Relaxed structures: Pbcn V2C(010) on Pbcn Mo2C(010)

1 cell of V2C(010) on 1 of Mo2C(010), with [100] along [100]; the film is strained by +4.8% and +4.2% in the plane and −4.0% along its normal. The learned potential PET-MAD placed the film on the substrate, for up to three pairs of terminations. DFT then relaxed up to 6 Å on each side of the interface, with the rest of the substrate held and the rest of the film rigid, and the same atoms of each slab alone.

The interface (18 C, 16 Mo and 20 V atoms), relaxed in r2SCAN+rVV10:
54
Lattice="4.7209 0 0 0 5.2073 0 0 0 38.4" pbc="T T F"
C 2.359 1.304 7.04
Mo 3.339 3.021 7.262
Mo 1.391 4.79 7.263
Mo 3.511 0.409 8.634
Mo 1.208 2.192 8.635
C 0.002 3.905 8.57
C 4.72 1.301 10.116
Mo 3.523 3.012 10.089
Mo 1.195 4.797 10.091
Mo 3.566 0.409 11.634
Mo 1.155 2.193 11.635
C 2.361 3.904 11.627
C 2.361 1.301 13.104
Mo 3.57 3.016 13.104
Mo 1.151 4.794 13.104
Mo 3.517 0.425 14.648
Mo 1.204 2.178 14.648
C 0 3.905 14.65
C 0 1.302 16.133
Mo 3.516 3.03 16.125
Mo 1.205 4.781 16.125
Mo 3.558 0.414 17.669
Mo 1.162 2.189 17.669
C 2.36 3.905 17.695
V 3.568 2.982 19.027
V 1.152 4.829 19.027
C 2.36 1.302 19.152
C 0 3.906 20.443
V 3.561 0.371 20.501
V 1.16 2.233 20.501
V 3.55 2.988 21.818
V 1.169 4.824 21.819
C 4.72 1.303 21.854
V 3.526 0.388 23.24
V 1.194 2.218 23.239
C 2.36 3.907 23.192
V 3.536 2.989 24.546
V 1.185 4.825 24.549
C 2.361 1.304 24.6
C 0.001 3.907 25.94
V 3.546 0.387 25.994
V 1.178 2.221 25.993
V 3.573 2.99 27.293
V 1.147 4.827 27.297
C 0.001 1.306 27.354
C 2.36 3.91 28.63
V 3.516 0.396 28.723
V 1.199 2.216 28.732
V 3.482 3.04 30.069
V 1.248 4.792 30.072
C 2.367 1.312 30.169
V 3.8 0.39 31.215
V 0.949 2.244 31.228
C 0.006 3.915 31.412

The strained slab of Pbcn V2C(010) alone (10 C and 20 V atoms), relaxed in r2SCAN+rVV10:
30
Lattice="4.7209 0 0 0 5.2073 0 0 0 25.6" pbc="T T F"
C 2.361 1.304 6.722
V 3.344 2.936 6.842
V 1.384 4.877 6.847
C 0 3.909 7.899
V 3.607 0.402 7.992
V 1.117 2.209 7.992
V 3.551 3.01 9.327
V 1.168 4.811 9.327
C 0 1.307 9.418
C 2.36 3.913 10.724
V 3.512 0.386 10.758
V 1.207 2.232 10.757
C 2.36 1.31 12.129
V 3.535 2.995 12.075
V 1.184 4.832 12.078
V 3.546 0.393 13.523
V 1.177 2.228 13.522
C 0 3.914 13.469
V 3.572 2.996 14.822
V 1.146 4.834 14.826
C 0 1.313 14.883
C 2.359 3.917 16.159
V 3.516 0.403 16.252
V 1.199 2.222 16.262
V 3.481 3.047 17.599
V 1.247 4.798 17.602
C 2.366 1.318 17.698
V 3.8 0.397 18.745
V 0.949 2.25 18.757
C 0.005 3.922 18.941

The interface (18 C, 16 Mo and 20 V atoms), relaxed in r2SCAN+rVV10:
54
Lattice="4.7209 0 0 0 5.2073 0 0 0 38.4" pbc="T T F"
C 2.359 1.304 7.034
Mo 3.339 3.021 7.255
Mo 1.391 4.79 7.256
Mo 3.511 0.409 8.627
Mo 1.208 2.192 8.628
C 0.002 3.905 8.563
C 4.72 1.301 10.109
Mo 3.523 3.012 10.082
Mo 1.195 4.797 10.084
Mo 3.566 0.409 11.627
Mo 1.155 2.193 11.628
C 2.361 3.904 11.62
C 2.361 1.301 13.097
Mo 3.567 3.016 13.099
Mo 1.154 4.793 13.098
Mo 3.515 0.421 14.644
Mo 1.206 2.183 14.644
C 0 3.906 14.637
C 0 1.302 16.121
Mo 3.518 3.025 16.12
Mo 1.202 4.787 16.12
Mo 3.545 0.423 17.644
Mo 1.175 2.183 17.644
C 2.36 3.907 17.67
C 2.36 1.303 19.132
V 3.504 3.019 19.076
V 1.216 4.795 19.076
V 3.533 0.375 20.475
V 1.187 2.232 20.475
C 2.36 3.907 20.503
C 4.72 1.304 21.829
V 3.555 2.992 21.878
V 1.165 4.823 21.878
V 3.551 0.387 23.203
V 1.169 2.221 23.202
C 4.72 3.908 23.242
C 2.359 1.304 24.574
V 3.536 2.99 24.627
V 1.184 4.824 24.628
V 3.537 0.385 25.935
V 1.182 2.221 25.931
C 2.358 3.907 25.987
C 4.72 1.303 27.319
V 3.561 2.981 27.35
V 1.156 4.832 27.351
V 3.526 0.368 28.673
V 1.192 2.235 28.673
C 4.719 3.905 28.691
C 2.36 1.299 30.093
V 3.613 2.958 30.141
V 1.107 4.845 30.141
V 3.548 0.221 31.228
V 1.166 2.379 31.224
C 2.362 3.902 31.415

The strained slab of Pbcn V2C(010) alone (10 C and 20 V atoms), relaxed in r2SCAN+rVV10:
30
Lattice="4.7209 0 0 0 5.2073 0 0 0 25.6" pbc="T T F"
C 2.359 1.312 6.716
V 3.57 2.849 6.873
V 1.149 4.981 6.873
V 3.568 0.369 7.964
V 1.151 2.255 7.964
C 2.36 3.915 7.977
C 4.72 1.312 9.395
V 3.543 2.978 9.388
V 1.175 4.853 9.387
V 3.563 0.377 10.739
V 1.156 2.248 10.737
C 4.72 3.916 10.75
C 2.359 1.312 12.093
V 3.536 2.998 12.147
V 1.183 4.832 12.147
V 3.536 0.393 13.455
V 1.181 2.229 13.45
C 2.358 3.915 13.507
C 4.72 1.311 14.839
V 3.561 2.989 14.87
V 1.155 4.84 14.87
V 3.525 0.376 16.192
V 1.192 2.244 16.193
C 4.718 3.913 16.21
C 2.359 1.307 17.613
V 3.613 2.967 17.66
V 1.107 4.854 17.661
V 3.548 0.229 18.748
V 1.166 2.388 18.744
C 2.362 3.911 18.934

The interface (18 C, 16 Mo and 20 V atoms), relaxed in r2SCAN+rVV10:
54
Lattice="4.7209 0 0 0 5.2073 0 0 0 38.4" pbc="T T F"
C 2.359 3.9 7.029
Mo 3.609 0.239 7.361
Mo 1.107 2.352 7.363
C 2.36 1.297 8.559
Mo 3.623 3.008 8.576
Mo 1.098 4.793 8.575
Mo 3.509 0.425 10.151
Mo 1.21 2.175 10.151
C 0 3.903 10.16
C 0 1.301 11.619
Mo 3.513 3.016 11.617
Mo 1.206 4.793 11.62
Mo 3.567 0.414 13.162
Mo 1.153 2.188 13.162
C 2.36 3.905 13.161
C 2.36 1.302 14.644
Mo 3.574 3.01 14.62
Mo 1.146 4.8 14.621
Mo 3.516 0.43 16.196
Mo 1.203 2.173 16.197
C 4.72 3.905 16.16
Mo 3.512 3.009 17.616
Mo 1.207 4.801 17.616
C 4.72 1.301 17.704
V 3.529 0.387 19.112
V 1.19 2.216 19.113
C 2.36 3.905 19.133
C 2.36 1.301 20.491
V 3.536 2.976 20.463
V 1.183 4.834 20.463
C 4.72 3.905 21.835
V 3.554 0.384 21.876
V 1.166 2.219 21.876
C 4.72 1.301 23.238
V 3.553 2.983 23.201
V 1.167 4.827 23.199
V 3.536 0.383 24.622
V 1.184 2.218 24.623
C 2.359 3.905 24.569
V 3.536 2.986 25.93
V 1.182 4.822 25.926
C 2.358 1.301 25.982
V 3.561 0.374 27.346
V 1.155 2.226 27.346
C 4.72 3.904 27.314
C 4.719 1.298 28.686
V 3.525 2.969 28.668
V 1.192 4.837 28.668
V 3.613 0.352 30.136
V 1.107 2.239 30.136
C 2.36 3.9 30.088
V 3.548 2.822 31.224
V 1.166 4.98 31.219
C 2.362 1.296 31.41
